Relaxed structures: R-3m KBiS2(10-14) on Imma Zn2SnO4(100) [spinel (110)]

3 cells of KBiS2(10-14) on 2 of Zn2SnO4(100), with [20-2-1] along [001]; the film is strained by +1.2% and −1.1% in the plane and +0.2% along its normal. The learned potential PET-MAD placed the film on the substrate, for up to three pairs of terminations. DFT then relaxed up to 6 Å on each side of the interface, with the rest of the substrate held and the rest of the film rigid, and the same atoms of each slab alone.

The interface (21 Bi, 21 K, 128 O, 42 S, 32 Sn and 64 Zn atoms), relaxed in r2SCAN+rVV10:
308
Lattice="0 8.6596 0 -12.4719 0 0 0 0 57.6" pbc="T T F"
O -7.793 8.449 6.567
O -1.558 8.449 6.567
O -10.913 8.485 6.61
O -4.677 8.485 6.61
Zn -7.793 6.546 6.772
Zn -1.557 6.546 6.772
Sn -12.428 0.073 7.845
Sn -9.396 0.074 7.843
Sn -6.192 0.073 7.845
Sn -3.16 0.074 7.843
O -9.24 6.504 7.99
O -6.348 6.5 7.99
O -3.004 6.504 7.99
O -0.112 6.5 7.99
O -12.393 2.069 8.077
O -9.432 2.07 8.077
O -6.157 2.069 8.077
O -3.196 2.07 8.077
Zn -7.793 2.835 8.437
Zn -1.557 2.835 8.437
Zn -10.911 5.753 8.359
Zn -4.675 5.753 8.359
O -7.794 8.624 9.321
O -1.558 8.624 9.321
Zn -10.911 2.143 9.431
Zn -4.675 2.143 9.431
O -10.912 8.603 9.365
O -4.676 8.603 9.365
O -10.912 4.321 9.649
O -4.676 4.321 9.649
O -7.795 4.372 9.649
O -1.559 4.372 9.649
Zn -7.796 6.604 9.594
Zn -1.56 6.604 9.594
Zn -7.795 1.171 10.96
Zn -1.56 1.171 10.96
O -12.372 2.283 11.023
O -9.457 2.283 11.024
O -6.136 2.283 11.023
O -3.221 2.283 11.024
Sn -9.352 4.318 11.042
Sn -6.237 4.318 11.04
Sn -3.116 4.318 11.042
Sn -0.002 4.318 11.04
O -9.263 6.367 11.025
O -6.329 6.367 11.024
O -3.027 6.367 11.025
O -0.093 6.367 11.024
Zn -10.913 7.493 10.995
Zn -4.677 7.493 10.995
O -10.913 4.324 12.423
O -7.795 4.335 12.423
O -4.677 4.324 12.423
O -1.559 4.335 12.423
Zn -10.913 2.165 12.52
Zn -4.677 2.165 12.52
Zn -7.795 6.495 12.52
Zn -1.559 6.495 12.52
O -10.913 0.006 12.617
O -4.677 0.006 12.617
O -7.795 8.654 12.617
O -1.559 8.654 12.617
Sn -9.354 0 14.017
Sn -6.236 0 14.017
Sn -3.118 0 14.017
Sn 0 0 14.017
O -12.366 2.038 14.017
O -9.46 2.038 14.017
O -6.13 2.038 14.017
O -3.224 2.038 14.017
Zn -7.795 3.108 14.017
Zn -1.559 3.108 14.017
Zn -10.913 5.552 14.017
Zn -4.677 5.552 14.017
O -9.248 6.622 14.017
O -6.341 6.622 14.017
O -3.013 6.622 14.017
O -0.106 6.622 14.017
O -10.913 0.006 15.416
O -4.677 0.006 15.416
O -7.795 8.654 15.416
O -1.559 8.654 15.416
Zn -10.913 2.165 15.513
Zn -4.677 2.165 15.513
Zn -7.795 6.495 15.513
Zn -1.559 6.495 15.513
O -10.913 4.324 15.61
O -7.795 4.335 15.61
O -4.677 4.324 15.61
O -1.559 4.335 15.61
Zn -7.795 1.222 17.009
Zn -1.559 1.222 17.009
O -12.366 2.292 17.009
O -9.46 2.292 17.009
O -6.13 2.292 17.009
O -3.224 2.292 17.009
Sn -9.354 4.33 17.009
Sn -6.236 4.33 17.009
Sn -3.118 4.33 17.009
Sn 0 4.33 17.009
O -9.248 6.368 17.009
O -6.341 6.368 17.009
O -3.013 6.368 17.009
O -0.106 6.368 17.009
Zn -10.913 7.438 17.009
Zn -4.677 7.438 17.009
O -10.913 4.324 18.408
O -7.795 4.335 18.408
O -4.677 4.324 18.408
O -1.559 4.335 18.408
Zn -10.913 2.165 18.505
Zn -4.677 2.165 18.505
Zn -7.795 6.495 18.505
Zn -1.559 6.495 18.505
O -10.913 0.006 18.602
O -4.677 0.006 18.602
O -7.795 8.654 18.602
O -1.559 8.654 18.602
Sn -9.354 0 20.001
Sn -6.236 0 20.001
Sn -3.118 0 20.001
Sn 0 0 20.001
O -12.366 2.038 20.001
O -9.46 2.038 20.001
O -6.13 2.038 20.001
O -3.224 2.038 20.001
Zn -7.795 3.108 20.001
Zn -1.559 3.108 20.001
Zn -10.913 5.552 20.001
Zn -4.677 5.552 20.001
O -9.248 6.622 20.001
O -6.341 6.622 20.001
O -3.013 6.622 20.001
O -0.106 6.622 20.001
O -10.913 0.006 21.4
O -4.677 0.006 21.4
O -7.795 8.654 21.4
O -1.559 8.654 21.4
Zn -10.913 2.165 21.497
Zn -4.677 2.165 21.497
Zn -7.795 6.495 21.497
Zn -1.559 6.495 21.497
O -10.913 4.324 21.594
O -7.795 4.335 21.594
O -4.677 4.324 21.594
O -1.559 4.335 21.594
Zn -7.795 1.222 22.993
Zn -1.559 1.222 22.993
O -12.366 2.292 22.993
O -9.46 2.292 22.993
O -6.13 2.292 22.993
O -3.224 2.292 22.993
Sn -9.354 4.33 22.993
Sn -6.236 4.33 22.993
Sn -3.118 4.33 22.993
Sn 0 4.33 22.993
O -9.248 6.368 22.993
O -6.341 6.368 22.993
O -3.013 6.368 22.993
O -0.106 6.368 22.993
Zn -10.913 7.438 22.993
Zn -4.677 7.438 22.993
O -10.913 4.324 24.392
O -7.795 4.335 24.392
O -4.677 4.324 24.392
O -1.559 4.335 24.392
Zn -10.913 2.165 24.489
Zn -4.677 2.165 24.489
Zn -7.795 6.495 24.489
Zn -1.559 6.495 24.489
O -10.913 0.006 24.586
O -4.677 0.006 24.586
O -7.795 8.654 24.586
O -1.559 8.654 24.586
Sn -0.005 0 25.98
O -12.376 2.039 25.972
O -9.435 2.039 25.965
O -6.157 2.037 25.968
O -3.21 2.037 25.966
Zn -7.796 3.181 26.018
Zn -1.558 3.155 26.002
Zn -10.925 5.514 26.008
Zn -4.666 5.524 25.997
O -9.254 6.621 26.01
O -6.339 6.621 26.003
O -3.008 6.63 26.016
O -0.107 6.63 26.023
Sn -9.354 8.655 25.96
Sn -6.236 8.653 25.959
Sn -3.111 8.659 25.979
O -4.686 0.025 27.349
O -10.903 0.023 27.352
O -1.556 0.004 27.392
Zn -10.912 2.293 27.402
Zn -4.676 2.272 27.403
O -7.796 8.636 27.363
O -4.67 4.339 27.603
O -1.546 4.299 27.607
O -10.921 4.352 27.634
Zn -7.799 6.48 27.591
O -7.798 4.331 27.654
Zn -1.548 6.513 27.657
Zn -10.906 7.125 28.497
Zn -4.676 7.138 28.508
Zn -7.795 1.494 28.561
Zn -1.551 1.439 28.768
O -9.455 2.286 28.883
O -6.129 2.27 28.896
O -12.296 2.174 28.978
O -3.279 2.174 28.956
O -9.269 6.387 29.034
O -6.316 6.388 29.008
O -3.056 6.362 29.019
O -0.053 6.361 29.045
Sn -3.091 4.311 29.071
Sn -0.029 4.311 29.114
Sn -9.351 4.364 29.134
Sn -6.232 4.362 29.101
Zn -10.816 1.92 30.3
Zn -4.753 1.96 30.311
O -4.653 4.082 30.349
O -1.579 4.122 30.347
O -10.934 4.08 30.39
O -7.776 4.244 30.42
K -7.707 7.069 31.332
K -11.874 6.923 31.819
K -3.401 6.89 31.802
S -10.045 0.895 32.081
S -5.248 0.882 32.144
S -1.383 1.136 32.514
Bi -7.652 3.341 32.723
Bi -3.277 2.952 32.905
Bi -11.915 2.996 32.989
S -9.618 5.02 33.119
S -5.729 5.058 33.105
S -1.371 4.973 33.21
K -9.708 0.292 35.366
K -5.569 0.301 35.366
S -3.5 2.715 35.488
S -7.646 2.771 35.468
K -1.403 0.328 35.637
S -11.76 2.708 35.569
Bi -9.664 4.774 35.845
Bi -5.616 4.774 35.802
Bi -1.409 4.848 35.886
S -3.475 6.646 35.944
S -11.804 6.647 35.958
S -7.639 6.662 36.01
S -9.717 4.671 38.681
S -5.559 4.671 38.681
S -1.402 4.671 38.681
K -11.795 2.289 38.829
K -7.638 2.289 38.829
K -3.481 2.289 38.829
Bi -11.796 6.619 38.829
Bi -7.638 6.619 38.829
Bi -3.481 6.619 38.829
S -9.717 8.567 38.977
S -5.559 8.567 38.977
S -1.402 8.567 38.977
S -11.795 6.579 41.678
S -7.638 6.579 41.678
S -3.481 6.579 41.678
K -9.717 4.197 41.825
K -5.559 4.197 41.825
K -1.402 4.197 41.825
Bi -9.717 8.527 41.825
Bi -5.56 8.527 41.825
Bi -1.402 8.527 41.825
S -11.795 1.815 41.973
S -7.638 1.815 41.973
S -3.481 1.815 41.973
S -9.717 8.487 44.674
S -5.559 8.487 44.674
S -1.402 8.487 44.674
Bi -11.796 1.775 44.821
Bi -7.638 1.775 44.821
Bi -3.481 1.775 44.821
K -11.795 6.105 44.821
K -7.638 6.105 44.821
K -3.481 6.105 44.821
S -9.717 3.723 44.969
S -5.559 3.723 44.969
S -1.402 3.723 44.969
S -11.794 1.718 47.719
S -7.637 1.718 47.719
S -3.479 1.718 47.719
K -9.713 8.03 47.813
K -5.556 8.03 47.813
K -1.399 8.03 47.813
Bi -9.716 3.587 47.944
Bi -5.559 3.587 47.944
Bi -1.401 3.587 47.944
S -11.793 5.645 48.068
S -7.636 5.645 48.068
S -3.479 5.645 48.068
S -9.717 3.602 50.617
S -5.56 3.602 50.617
S -1.403 3.602 50.617
Bi -11.795 5.713 50.673
Bi -7.638 5.713 50.673
Bi -3.48 5.713 50.673
S -9.718 7.501 50.867
S -5.561 7.501 50.867
S -1.404 7.501 50.867
K -11.793 1.253 50.972
K -7.636 1.253 50.972
K -3.479 1.253 50.972

The strained slab of R-3m KBiS2(10-14) alone (21 Bi, 21 K and 42 S atoms), relaxed in r2SCAN+rVV10:
84
Lattice="0 8.6596 0 -12.4719 0 0 0 0 32" pbc="T T F"
K -11.767 7.111 6.872
K -7.61 7.111 6.872
K -3.452 7.112 6.875
S -9.699 0.87 6.978
S -5.542 0.87 6.978
S -1.384 0.87 6.978
Bi -11.845 2.67 7.179
Bi -7.688 2.67 7.179
Bi -3.53 2.67 7.179
S -9.686 4.764 7.23
S -5.527 4.764 7.231
S -1.371 4.764 7.23
S -11.793 2.73 9.785
S -7.636 2.731 9.785
S -3.479 2.73 9.785
Bi -9.708 4.787 9.91
Bi -5.551 4.787 9.912
Bi -1.393 4.787 9.911
K -9.71 0.353 10.026
K -5.554 0.352 10.025
K -1.395 0.353 10.026
S -11.787 6.654 10.113
S -7.63 6.653 10.113
S -3.472 6.654 10.113
S -9.708 4.645 12.865
S -5.551 4.645 12.865
S -1.393 4.645 12.865
K -11.787 2.263 13.013
K -7.629 2.263 13.013
K -3.472 2.263 13.013
Bi -11.787 6.593 13.013
Bi -7.63 6.593 13.013
Bi -3.472 6.593 13.013
S -9.708 8.541 13.161
S -5.551 8.541 13.161
S -1.393 8.541 13.161
S -11.787 6.553 15.861
S -7.629 6.553 15.861
S -3.472 6.553 15.861
K -9.708 4.171 16.009
K -5.551 4.171 16.009
K -1.393 4.171 16.009
Bi -9.708 8.501 16.009
Bi -5.551 8.501 16.009
Bi -1.394 8.501 16.009
S -11.787 1.789 16.157
S -7.629 1.789 16.157
S -3.472 1.789 16.157
S -9.708 8.46 18.858
S -5.551 8.46 18.858
S -1.393 8.46 18.858
Bi -11.787 1.749 19.005
Bi -7.63 1.749 19.005
Bi -3.472 1.749 19.005
K -11.787 6.079 19.005
K -7.629 6.079 19.005
K -3.472 6.079 19.005
S -9.708 3.697 19.153
S -5.551 3.697 19.153
S -1.393 3.697 19.153
S -11.785 1.691 21.903
S -7.628 1.691 21.903
S -3.471 1.691 21.903
K -9.704 8.003 21.997
K -5.547 8.003 21.997
K -1.39 8.003 21.997
Bi -9.707 3.561 22.128
Bi -5.55 3.561 22.128
Bi -1.393 3.561 22.128
S -11.785 5.619 22.252
S -7.627 5.619 22.252
S -3.47 5.619 22.252
S -9.709 3.575 24.801
S -5.551 3.575 24.801
S -1.394 3.575 24.801
Bi -11.786 5.686 24.857
Bi -7.629 5.686 24.857
Bi -3.471 5.686 24.857
S -9.71 7.474 25.051
S -5.552 7.474 25.051
S -1.395 7.474 25.051
K -11.784 1.227 25.155
K -7.627 1.227 25.155
K -3.47 1.227 25.155

The interface (21 Bi, 21 K, 128 O, 42 S, 32 Sn and 64 Zn atoms), relaxed in r2SCAN+rVV10:
308
Lattice="0 8.6596 0 -12.4719 0 0 0 0 57.6" pbc="T T F"
O -6.434 6.796 6.521
O -0.198 6.796 6.521
O -11.803 1.798 6.714
O -5.567 1.798 6.714
Sn -12.334 8.655 7.154
Sn -6.098 8.655 7.154
Zn -11.736 5.498 7.31
Zn -5.5 5.498 7.31
O -7.718 8.602 8.313
O -1.482 8.602 8.313
Zn -10.824 1.905 8.396
Zn -4.588 1.905 8.396
O -10.956 4.312 8.438
O -4.72 4.312 8.438
O -10.816 8.512 8.416
O -4.58 8.512 8.416
O -7.754 4.628 8.505
O -1.518 4.628 8.505
Zn -7.844 6.718 8.605
Zn -1.608 6.718 8.605
O -9.438 2.311 9.748
O -3.202 2.311 9.748
Zn -7.787 1.179 9.815
Zn -1.551 1.179 9.815
Sn -9.338 4.346 9.801
Sn -3.102 4.346 9.801
O -12.353 2.265 9.868
O -6.117 2.265 9.868
Sn -6.271 4.283 9.919
Sn -0.035 4.283 9.919
O -6.296 6.345 9.95
O -0.06 6.345 9.95
O -9.282 6.373 9.951
O -3.046 6.373 9.951
Zn -10.916 7.447 9.978
Zn -4.68 7.447 9.978
O -10.888 4.298 11.25
O -7.83 4.304 11.293
O -4.652 4.298 11.25
O -1.594 4.304 11.293
Zn -10.901 2.182 11.382
Zn -4.665 2.182 11.382
Zn -7.792 6.451 11.429
Zn -1.556 6.451 11.429
O -10.909 0.047 11.515
O -4.673 0.047 11.515
O -7.799 8.648 11.485
O -1.563 8.648 11.485
Sn -9.354 0 12.883
Sn -6.236 0 12.883
Sn -3.118 0 12.883
Sn 0 0 12.883
O -12.366 2.038 12.883
O -9.46 2.038 12.883
O -6.13 2.038 12.883
O -3.224 2.038 12.883
Zn -7.795 3.108 12.883
Zn -1.559 3.108 12.883
Zn -10.913 5.552 12.883
Zn -4.677 5.552 12.883
O -9.248 6.622 12.883
O -6.341 6.622 12.883
O -3.013 6.622 12.883
O -0.106 6.622 12.883
O -10.913 0.006 14.282
O -4.677 0.006 14.282
O -7.795 8.654 14.282
O -1.559 8.654 14.282
Zn -10.913 2.165 14.379
Zn -4.677 2.165 14.379
Zn -7.795 6.495 14.379
Zn -1.559 6.495 14.379
O -10.913 4.324 14.476
O -7.795 4.335 14.476
O -4.677 4.324 14.476
O -1.559 4.335 14.476
Zn -7.795 1.222 15.875
Zn -1.559 1.222 15.875
O -12.366 2.292 15.875
O -9.46 2.292 15.875
O -6.13 2.292 15.875
O -3.224 2.292 15.875
Sn -9.354 4.33 15.875
Sn -6.236 4.33 15.875
Sn -3.118 4.33 15.875
Sn 0 4.33 15.875
O -9.248 6.368 15.875
O -6.341 6.368 15.875
O -3.013 6.368 15.875
O -0.106 6.368 15.875
Zn -10.913 7.438 15.875
Zn -4.677 7.438 15.875
O -10.913 4.324 17.274
O -7.795 4.335 17.274
O -4.677 4.324 17.274
O -1.559 4.335 17.274
Zn -10.913 2.165 17.371
Zn -4.677 2.165 17.371
Zn -7.795 6.495 17.371
Zn -1.559 6.495 17.371
O -10.913 0.006 17.468
O -4.677 0.006 17.468
O -7.795 8.654 17.468
O -1.559 8.654 17.468
Sn -9.354 0 18.867
Sn -6.236 0 18.867
Sn -3.118 0 18.867
Sn 0 0 18.867
O -12.366 2.038 18.867
O -9.46 2.038 18.867
O -6.13 2.038 18.867
O -3.224 2.038 18.867
Zn -7.795 3.108 18.867
Zn -1.559 3.108 18.867
Zn -10.913 5.552 18.867
Zn -4.677 5.552 18.867
O -9.248 6.622 18.867
O -6.341 6.622 18.867
O -3.013 6.622 18.867
O -0.106 6.622 18.867
O -10.913 0.006 20.266
O -4.677 0.006 20.266
O -7.795 8.654 20.266
O -1.559 8.654 20.266
Zn -10.913 2.165 20.363
Zn -4.677 2.165 20.363
Zn -7.795 6.495 20.363
Zn -1.559 6.495 20.363
O -10.913 4.324 20.46
O -7.795 4.335 20.46
O -4.677 4.324 20.46
O -1.559 4.335 20.46
Zn -7.795 1.222 21.859
Zn -1.559 1.222 21.859
O -12.366 2.292 21.859
O -9.46 2.292 21.859
O -6.13 2.292 21.859
O -3.224 2.292 21.859
Sn -9.354 4.33 21.859
Sn -6.236 4.33 21.859
Sn -3.118 4.33 21.859
Sn 0 4.33 21.859
O -9.248 6.368 21.859
O -6.341 6.368 21.859
O -3.013 6.368 21.859
O -0.106 6.368 21.859
Zn -10.913 7.438 21.859
Zn -4.677 7.438 21.859
O -10.913 4.324 23.258
O -7.795 4.335 23.258
O -4.677 4.324 23.258
O -1.559 4.335 23.258
Zn -10.913 2.165 23.355
Zn -4.677 2.165 23.355
Zn -7.795 6.495 23.355
Zn -1.559 6.495 23.355
O -10.913 0.006 23.452
O -4.677 0.006 23.452
O -7.795 8.654 23.452
O -1.559 8.654 23.452
Sn -9.354 0 24.851
Sn -6.236 0 24.851
Sn -3.118 0 24.851
Sn 0 0 24.851
O -12.366 2.038 24.851
O -9.46 2.038 24.851
O -6.13 2.038 24.851
O -3.224 2.038 24.851
Zn -7.795 3.108 24.851
Zn -1.559 3.108 24.851
Zn -10.913 5.552 24.851
Zn -4.677 5.552 24.851
O -9.248 6.622 24.851
O -6.341 6.622 24.851
O -3.013 6.622 24.851
O -0.106 6.622 24.851
O -10.923 0.017 26.246
O -4.682 0.018 26.243
O -7.79 8.635 26.234
O -1.549 8.629 26.233
Zn -10.929 2.215 26.284
Zn -4.697 2.21 26.319
Zn -7.759 6.456 26.308
Zn -1.544 6.451 26.309
O -10.958 4.341 26.445
O -4.739 4.339 26.45
O -7.741 4.345 26.469
O -1.52 4.332 26.475
O -9.473 2.301 27.722
Zn -1.556 1.173 27.836
Zn -7.803 1.253 27.809
O -3.156 2.299 27.757
Sn -3.16 4.345 27.79
Sn -9.352 4.357 27.768
O -9.222 6.398 27.794
O -3.036 6.38 27.776
O -12.387 2.293 27.927
O -6.148 2.289 27.858
Sn -12.457 4.327 27.932
O -6.289 6.357 27.934
O -0.099 6.352 27.904
Zn -10.911 7.425 27.854
Zn -4.655 7.518 27.926
Sn -6.25 4.313 28.011
Zn -10.88 1.812 29.087
Zn -7.701 6.854 29.145
Zn -4.635 2.016 29.184
O -4.617 4.13 29.228
O -10.84 4.261 29.234
Zn -1.622 6.697 29.178
O -7.943 4.335 29.287
O -1.605 4.483 29.252
O -4.563 0.082 29.429
O -7.81 0.168 29.392
O -1.46 8.655 29.392
O -10.906 8.512 29.468
Sn -9.334 0.012 30.642
Sn -2.98 0.099 30.637
Zn -9.434 3.974 30.643
O -9.783 2.005 30.806
O -3.309 2.065 30.843
Zn -2.313 3.668 30.807
O -2.961 6.743 30.831
O -8.544 6.781 30.906
K -11.949 2.065 32.503
S -5.82 4.579 32.62
K -7.709 2.133 32.702
S -1.588 4.395 32.837
S -9.94 4.542 32.831
Bi -3.679 6.322 32.86
Bi -11.949 6.435 32.898
Bi -7.735 6.396 32.915
S -5.699 8.355 33.046
S -9.976 8.449 33.115
S -1.745 8.553 33.057
K -3.934 2.244 33.262
S -12.02 6.402 35.47
K -1.575 4.046 35.931
K -9.922 4.058 35.9
K -5.791 4.089 35.9
S -7.812 6.478 35.936
S -3.687 6.459 35.899
Bi -5.749 8.259 35.893
Bi -1.698 8.466 35.916
S -7.882 1.688 36.044
Bi -9.828 8.483 36.017
S -11.982 1.668 36.101
S -3.64 1.7 36.171
S -9.909 8.355 38.779
S -5.752 8.355 38.779
S -1.594 8.355 38.779
Bi -11.988 1.643 38.927
Bi -7.831 1.643 38.927
Bi -3.673 1.643 38.927
K -11.988 5.973 38.927
K -7.83 5.973 38.927
K -3.673 5.973 38.927
S -9.909 3.591 39.074
S -5.752 3.591 39.074
S -1.594 3.591 39.074
S -11.988 1.603 41.775
S -7.83 1.603 41.775
S -3.673 1.603 41.775
Bi -9.909 3.551 41.923
Bi -5.752 3.551 41.923
Bi -1.595 3.551 41.923
K -9.909 7.881 41.923
K -5.752 7.881 41.923
K -1.594 7.881 41.923
S -11.988 5.499 42.071
S -7.83 5.499 42.071
S -3.673 5.499 42.071
S -9.909 3.511 44.771
S -5.752 3.511 44.771
S -1.594 3.511 44.771
K -11.988 1.129 44.919
K -7.83 1.129 44.919
K -3.673 1.129 44.919
Bi -11.988 5.459 44.919
Bi -7.831 5.459 44.919
Bi -3.673 5.459 44.919
S -9.909 7.407 45.067
S -5.752 7.407 45.067
S -1.594 7.407 45.067
S -11.986 5.401 47.817
S -7.829 5.401 47.817
S -3.672 5.401 47.817
K -9.905 3.053 47.91
K -5.748 3.053 47.91
K -1.591 3.053 47.91
Bi -9.908 7.271 48.041
Bi -5.751 7.271 48.041
Bi -1.594 7.271 48.041
S -11.986 0.669 48.166
S -7.828 0.669 48.166
S -3.671 0.669 48.166
S -9.91 7.285 50.715
S -5.752 7.285 50.715
S -1.595 7.285 50.715
Bi -11.987 0.737 50.771
Bi -7.83 0.737 50.771
Bi -3.672 0.737 50.771
S -9.911 2.525 50.965
S -5.753 2.525 50.965
S -1.596 2.525 50.965
K -11.986 4.937 51.069
K -7.828 4.937 51.069
K -3.671 4.937 51.069
